Relaxed surfaces of BaSi2 (P6/mmm)

Miller indices refer to the conventional cell with roughly a = 4.1 Å, c = 4.9 Å. A slab's termination, or an adsorbate's site, needn't be the most stable one. Unless it was free, the lattice is the bulk crystal's, which may come from another functional.

A (0001) slab (6 Ba and 12 Si atoms), relaxed in r2SCAN+rVV10:
18
Lattice="4.1151 0 0 0 7.1275 0 0 0 31.0636" pbc="T T F"
Ba 0.001 0.075 7.855
Si 0.001 4.726 9.764
Si 2.058 1.211 9.943
Si 0.001 2.397 10.603
Si 2.058 5.922 10.586
Ba 0.001 0.004 12.875
Ba 2.058 3.58 12.922
Si 2.058 1.194 15.239
Si 0.001 4.763 15.225
Si 0.001 2.386 15.845
Si 2.058 5.947 15.857
Ba 0.001 0.009 18.152
Ba 2.058 3.567 18.195
Si 0.001 2.353 20.503
Si 2.058 5.956 20.486
Si 0.001 4.772 21.131
Si 2.058 1.158 21.316
Ba 2.058 3.639 23.223

A (0001) slab (8 Ba and 16 Si atoms), relaxed in r2SCAN+rVV10:
24
Lattice="4.1151 0 0 0 7.1275 0 0 0 36.1515" pbc="T T F"
Ba 0 0.062 7.747
Si 0 4.711 9.657
Si 2.058 1.196 9.839
Si 0 2.385 10.498
Si 2.058 5.907 10.472
Ba 2.058 3.572 12.825
Ba 0 7.115 12.768
Si 2.058 1.181 15.103
Si 0 4.752 15.117
Si 0 2.373 15.768
Si 2.058 5.939 15.781
Ba 0 0.002 18.086
Ba 2.058 3.559 18.066
Si 2.058 1.187 20.419
Si 0 4.749 20.393
Si 0 2.377 21.029
Si 2.058 5.936 21.027
Ba 0 0 23.322
Ba 2.058 3.56 23.376
Si 0 2.343 25.681
Si 2.058 5.95 25.659
Si 0 4.764 26.298
Si 2.058 1.149 26.491
Ba 2.058 3.634 28.395

A (10-11) slab (5 Ba and 10 Si atoms), relaxed in r2SCAN+rVV10 with the first 3 atoms held:
15
Lattice="4.1151 0 0 2.0575 6.2118 0 0 0 28.4487" pbc="T T F"
Si 4.115 3.525 13.738
Ba 4.115 0.078 14.224
Si 2.058 2.843 14.711
Si 2.058 1.476 7.964
Ba 4.115 4.232 8.256
Si 4.115 0.782 8.977
Si 2.058 5.389 10.714
Ba 2.058 2.107 11.36
Si 4.115 4.972 11.854
Si 2.058 1.396 16.595
Ba 4.115 4.262 17.088
Si 4.115 0.979 17.735
Si 2.058 5.586 19.472
Ba 2.058 2.136 20.193
Si 4.115 4.892 20.485

A (11-20) slab (8 Ba and 16 Si atoms), relaxed in r2SCAN+rVV10 with the first 12 atoms held:
24
Lattice="5.0879 0 0 0 7.1275 0 0 0 30.2027" pbc="T T F"
Ba 0 0 12.015
Si 2.544 2.376 12.015
Si 2.544 4.752 12.015
Si 2.544 1.188 14.073
Ba 0 3.564 14.073
Si 2.544 5.94 14.073
Ba 0 0 16.13
Si 2.544 2.376 16.13
Si 2.544 4.752 16.13
Si 2.544 1.188 18.188
Ba 0 3.564 18.188
Si 2.544 5.94 18.188
Ba 0 0 7.63
Si 2.544 2.386 7.895
Si 2.544 4.741 7.895
Si 2.544 1.197 9.933
Ba 0 3.564 9.889
Si 2.544 5.931 9.933
Ba 0 0 20.313
Si 2.544 2.367 20.27
Si 2.544 4.761 20.27
Si 2.544 1.178 22.308
Si 2.544 5.95 22.308
Ba 0 3.564 22.572

A (11-22) slab (20 Ba and 40 Si atoms), relaxed in r2SCAN+rVV10 with the first 30 atoms held:
60
Lattice="6.5437 0 0 0 14.255 0 0 0 31.7977" pbc="T T F"
Si 5.934 2.376 12.699
Ba 2.662 3.564 12.699
Si 5.934 4.752 12.699
Si 5.934 9.503 12.699
Ba 2.662 10.691 12.699
Si 5.934 11.879 12.699
Ba 1.368 0 14.299
Si 4.64 1.188 14.299
Si 4.64 5.94 14.299
Ba 1.368 7.128 14.299
Si 4.64 8.315 14.299
Si 4.64 13.067 14.299
Si 3.346 2.376 15.899
Ba 0.074 3.564 15.899
Si 3.346 4.752 15.899
Si 3.346 9.503 15.899
Ba 0.074 10.691 15.899
Si 3.346 11.879 15.899
Ba 5.324 0 17.499
Si 2.052 1.188 17.499
Si 2.052 5.94 17.499
Ba 5.324 7.128 17.499
Si 2.052 8.315 17.499
Si 2.052 13.067 17.499
Si 0.758 2.376 19.098
Ba 4.03 3.564 19.098
Si 0.758 4.752 19.098
Si 0.758 9.503 19.098
Ba 4.03 10.691 19.098
Si 0.758 11.879 19.098
Ba 0.144 0 7.843
Si 3.411 1.16 8.113
Si 3.411 13.095 8.113
Ba 5.319 3.646 9.395
Ba 5.319 10.609 9.395
Si 1.913 2.392 9.483
Si 1.913 11.863 9.483
Si 2.101 4.762 9.557
Si 2.101 9.493 9.557
Si 0.664 5.915 11.031
Si 0.664 8.34 11.031
Si 0.652 1.185 11.099
Ba 3.966 7.128 11.088
Si 0.652 13.07 11.099
Ba 3.945 0 11.2
Ba 2.747 0 20.597
Si 6.041 1.185 20.698
Ba 2.726 7.128 20.71
Si 6.041 13.07 20.698
Si 6.028 5.915 20.766
Si 6.028 8.34 20.766
Si 4.591 4.762 22.241
Si 4.591 9.493 22.241
Si 4.779 2.392 22.315
Si 4.779 11.863 22.315
Ba 1.373 3.646 22.402
Ba 1.373 10.609 22.402
Si 3.281 1.16 23.684
Si 3.281 13.095 23.684
Ba 0.005 0 23.955

A (11-22) slab (10 Ba and 20 Si atoms), relaxed in r2SCAN+rVV10 with the first 12 atoms held:
30
Lattice="6.5437 0 0 0 7.1275 0 0 0 30.198" pbc="T T F"
Si 5.934 2.376 12.699
Ba 2.662 3.564 12.699
Si 5.934 4.752 12.699
Ba 1.368 0 14.299
Si 4.64 1.188 14.299
Si 4.64 5.94 14.299
Si 3.346 2.376 15.899
Ba 0.074 3.564 15.899
Si 3.346 4.752 15.899
Ba 5.324 0 17.499
Si 2.052 1.188 17.499
Si 2.052 5.94 17.499
Ba 0.161 0 7.801
Si 3.443 1.154 8.08
Si 3.443 5.974 8.08
Si 1.894 2.357 9.387
Si 1.894 4.77 9.387
Ba 5.267 3.564 9.473
Si 0.738 1.194 11.141
Si 0.738 5.933 11.141
Ba 3.968 0 11.189
Ba 4.019 3.564 19.009
Si 0.705 2.369 19.057
Si 0.705 4.758 19.057
Ba 2.719 0 20.725
Si 6.092 1.206 20.811
Si 6.092 5.921 20.811
Si 4.543 2.41 22.117
Si 4.543 4.718 22.117
Ba 1.281 3.564 22.397

A (21-32) slab (20 Ba and 40 Si atoms), relaxed in r2SCAN+rVV10 with the first 22 atoms held:
60
Lattice="9.6758 0 0 1.8505 12.956 0 0 0 27.704" pbc="T T F"
Si 5.763 3.864 11.868
Si 6.688 10.342 11.868
Si 7.513 2.307 12.265
Si 8.439 8.785 12.265
Ba 4.425 0.75 12.662
Ba 5.351 7.228 12.662
Si 2.263 5.671 13.058
Si 3.188 12.149 13.058
Si 4.013 4.114 13.455
Si 4.938 10.592 13.455
Ba 0.925 2.557 13.852
Ba 1.851 9.035 13.852
Si 7.513 1 14.249
Si 8.439 7.478 14.249
Si 10.189 5.921 14.646
Si 11.114 12.399 14.646
Ba 7.101 4.364 15.042
Ba 8.026 10.842 15.042
Si 4.013 2.807 15.439
Si 4.938 9.285 15.439
Si 5.763 1.25 15.836
Si 6.688 7.728 15.836
Ba 0.075 0.125 7.89
Si 7.475 4.929 8.348
Si 8.544 11.569 8.473
Si 9.175 3.345 8.688
Ba 7.288 8.323 8.849
Si 10.287 10.083 8.87
Ba 6.142 1.88 9.01
Si 3.076 0.309 9.456
Si 4.112 6.848 9.519
Si 5.759 5.195 9.93
Si 6.637 11.617 9.861
Ba 2.631 3.744 10.098
Ba 3.65 10.128 10.209
Si 10.172 8.504 10.625
Si 9.247 2.056 10.669
Si 1.374 0.539 11.099
Si 2.358 7.038 11.108
Ba 8.891 5.436 11.417
Ba 9.767 11.93 11.573
Ba 4.535 12.618 16.131
Ba 3.56 6.156 16.287
Si 10.093 4.554 16.596
Si 11.078 11.053 16.605
Si 3.205 9.536 17.035
Si 2.28 3.088 17.079
Ba 8.802 1.464 17.495
Ba 9.821 7.848 17.606
Si 6.692 6.397 17.774
Si 7.665 12.931 17.843
Si 8.34 4.744 18.185
Si 9.375 11.283 18.248
Ba 6.31 9.711 18.695
Si 2.164 1.509 18.834
Ba 5.163 3.269 18.855
Si 3.277 8.247 19.016
Si 3.907 0.022 19.231
Si 4.977 6.663 19.356
Ba 2.701 11.467 19.814

A (21-32) slab (10 Ba and 20 Si atoms), relaxed in r2SCAN+rVV10 with the first 12 atoms held:
30
Lattice="6.5437 0 0 -1.3681 9.5786 0 0 0 27.3072" pbc="T T F"
Si 0.61 1.438 11.471
Si 1.904 3.391 11.868
Ba 3.882 0.554 12.265
Si 4.491 7.296 12.662
Si -0.758 9.249 13.058
Ba 1.22 6.412 13.455
Si 3.198 3.576 13.852
Si 4.491 5.529 14.249
Ba -0.074 2.692 14.646
Si 0.536 9.434 15.042
Si 3.198 1.808 15.439
Ba 3.807 8.55 15.836
Si 5.835 3.022 8.016
Ba 2.592 2.267 8.418
Si 0.515 4.948 8.379
Si 3.06 8.945 9.128
Si 5.845 1.225 9.532
Ba -0.199 7.961 9.615
Si 1.885 5.153 10.278
Si 3.121 7.182 10.715
Ba 5.136 4.298 11.093
Si -0.741 5.685 16.228
Si 0.506 7.688 16.674
Ba 2.552 4.818 17.051
Si 4.51 2.005 17.41
Si 5.825 3.953 17.872
Ba 1.342 1.083 18.322
Si 1.931 7.833 18.581
Si 4.647 0.182 18.912
Ba 5.221 6.912 19.388

A (20-23) slab (20 Ba and 40 Si atoms), relaxed in r2SCAN+rVV10 with the first 18 atoms held:
60
Lattice="4.1151 0 0 0 29.5194 0 0 0 28.0848" pbc="T T F"
Si 2.058 6.122 12.609
Si 0 20.882 12.609
Ba 2.058 9.597 12.814
Ba 0 24.357 12.814
Si 2.058 13.072 13.019
Si 0 27.831 13.019
Si 0 12.211 13.838
Si 2.058 26.971 13.838
Ba 2.058 0.926 14.042
Ba 0 15.686 14.042
Si 2.058 4.401 14.247
Si 0 19.161 14.247
Si 0 3.541 15.066
Si 2.058 18.3 15.066
Ba 0 7.015 15.271
Ba 2.058 21.775 15.271
Si 0 10.49 15.476
Si 2.058 25.25 15.476
Ba 0 0.386 7.865
Si 0 3.549 8.157
Si 2.058 18.224 8.271
Ba 2.058 6.168 9.019
Si 0 17.25 8.984
Ba 0 20.857 8.981
Si 2.058 2.738 9.135
Si 2.058 9.575 9.376
Si 0 24.369 9.388
Si 2.058 23.408 10.148
Si 0 8.708 10.235
Ba 0 12.186 10.208
Si 2.058 0.701 10.362
Ba 2.058 26.9 10.409
Si 0 15.751 10.792
Si 2.058 14.576 11.163
Si 0 0.158 11.479
Ba 0 3.495 11.624
Si 0 6.895 11.731
Ba 2.058 18.258 11.692
Si 2.058 21.612 11.673
Si 2.058 9.717 16.353
Si 0 24.52 16.412
Ba 0 27.874 16.393
Ba 2.058 13.117 16.46
Si 2.058 16.454 16.606
Si 0 2.036 16.922
Si 2.058 0.861 17.293
Si 0 15.911 17.723
Ba 0 19.232 17.676
Si 2.058 7.904 17.85
Ba 2.058 4.427 17.877
Si 0 22.724 17.937
Si 0 7.037 18.708
Si 2.058 21.763 18.697
Si 0 13.874 18.95
Ba 0 10.445 19.066
Ba 2.058 25.275 19.104
Si 2.058 28.882 19.1
Si 0 27.908 19.813
Si 2.058 13.063 19.928
Ba 2.058 16.226 20.22

A (30-32) slab (20 Ba and 40 Si atoms), relaxed in r2SCAN+rVV10 with the first 18 atoms held:
60
Lattice="8.2301 0 0 0 16.8458 0 0 0 26.5635" pbc="T T F"
Si 2.058 6.412 12.205
Si 6.173 6.412 12.205
Ba 0 9.22 12.205
Ba 4.115 9.22 12.205
Si 2.058 12.028 12.205
Si 6.173 12.028 12.205
Si 0 0.295 13.282
Si 4.115 0.295 13.282
Ba 2.058 3.102 13.282
Ba 6.173 3.102 13.282
Si 0 5.91 13.282
Si 4.115 5.91 13.282
Si 2.058 11.022 14.358
Si 6.173 11.022 14.358
Ba 0 13.83 14.358
Ba 4.115 13.83 14.358
Si 2.058 16.638 14.358
Si 6.173 16.638 14.358
Si 2.034 14.056 7.933
Si 6.196 14.056 7.933
Ba 0 16.794 7.88
Ba 2.05 10.761 8.832
Ba 6.18 10.761 8.832
Si 0 7.987 9.011
Si 4.115 8.018 9.021
Si 4.115 13.569 9.026
Si 0 13.572 9.089
Ba 4.115 4.703 9.931
Si 2.029 1.871 10.037
Si 6.201 1.871 10.037
Ba 0 4.7 9.969
Si 2.059 7.453 10.105
Si 6.172 7.453 10.105
Si 0 1.232 11.111
Si 0 12.423 11.122
Si 4.115 12.44 11.097
Ba 2.101 15.389 11.096
Ba 6.129 15.389 11.096
Si 4.115 1.413 11.184
Si 4.115 4.792 15.379
Si 0 10.627 15.441
Si 0 4.972 15.452
Ba 2.101 7.661 15.468
Ba 6.129 7.661 15.468
Si 4.115 10.61 15.466
Si 2.029 4.333 16.526
Si 6.201 4.333 16.526
Si 2.059 15.597 16.459
Si 6.172 15.597 16.459
Ba 0 1.505 16.594
Ba 4.115 1.501 16.632
Si 0 9.478 17.475
Si 4.115 9.481 17.537
Si 4.115 15.032 17.543
Si 0 15.063 17.552
Ba 2.05 12.289 17.731
Ba 6.18 12.289 17.731
Si 2.034 8.995 18.63
Si 6.196 8.995 18.63
Ba 0 6.256 18.684

A (20-23) slab (10 Ba and 20 Si atoms), relaxed in r2SCAN+rVV10 with the first 10 atoms held:
30
Lattice="4.1151 0 0 2.0575 14.7597 0 0 0 27.88" pbc="T T F"
Si 4.115 6.983 11.79
Si 2.058 6.122 12.609
Ba 2.058 9.597 12.814
Si 2.058 13.072 13.019
Si 4.115 12.211 13.838
Ba 2.058 0.926 14.042
Si 2.058 4.401 14.247
Si 4.115 3.541 15.066
Ba 4.115 7.015 15.271
Si 4.115 10.49 15.476
Ba 4.115 0.394 7.878
Si 4.115 3.561 8.161
Ba 2.058 6.181 9.043
Si 2.058 2.751 9.139
Si 2.058 9.654 9.407
Si 4.115 8.673 10.139
Si 2.058 0.719 10.374
Ba 4.115 12.163 10.415
Si 4.115 0.169 11.486
Ba 4.115 3.515 11.63
Si 2.058 9.798 16.442
Ba 2.058 13.127 16.395
Si 4.115 2.047 16.931
Si 2.058 0.872 17.304
Ba 2.058 4.445 17.892
Si 2.058 7.941 17.878
Si 4.115 7.061 18.726
Ba 4.115 10.518 19.129
Si 4.115 14.12 19.1
Si 2.058 13.146 19.811

A (11-21) slab (16 Ba and 32 Si atoms), relaxed in r2SCAN+rVV10 with the first 20 atoms held:
48
Lattice="6.5437 0 0 1.2196 11.9556 0 0 0 31.0597" pbc="T T F"
Ba 6.544 4.249 12.669
Ba 3.882 10.227 12.669
Si 0.684 0.972 13.622
Si 3.272 4.957 13.622
Si 4.566 6.95 13.622
Si 7.154 10.935 13.622
Ba 3.956 1.68 14.576
Ba 1.294 7.658 14.576
Si 0.684 2.389 15.53
Si 1.978 4.381 15.53
Si 4.566 8.366 15.53
Si 5.86 10.359 15.53
Ba 5.25 5.089 16.484
Ba 2.588 11.067 16.484
Si 5.934 1.812 17.437
Si 1.978 5.798 17.437
Si 3.272 7.79 17.437
Si 5.86 11.775 17.437
Ba 2.662 2.521 18.391
Ba 6.544 8.498 18.391
Si 7.216 6.644 8.022
Si 1.887 8.616 8.008
Ba 5.131 9.278 8.576
Ba 1.465 3.414 8.695
Si 2.016 0.092 9.771
Si 4.694 4.013 9.818
Si 1.778 10.141 9.806
Si 5.868 6.095 9.862
Ba 5.275 0.822 10.727
Ba 2.624 6.785 10.758
Si 3.208 3.593 11.639
Si 2.011 1.502 11.702
Si 5.746 7.602 11.682
Si 7.237 9.456 11.797
Si 5.851 3.292 19.263
Si 0.798 5.145 19.378
Si 3.336 9.155 19.421
Si 4.533 11.246 19.358
Ba 3.92 5.962 20.301
Ba 1.269 11.926 20.332
Si 7.22 6.653 21.197
Si 1.85 8.734 21.241
Si 3.308 0.7 21.289
Si 4.766 2.607 21.253
Ba 5.078 9.334 22.365
Ba 1.413 3.469 22.484
Si 5.871 6.104 23.038
Si 4.656 4.131 23.052
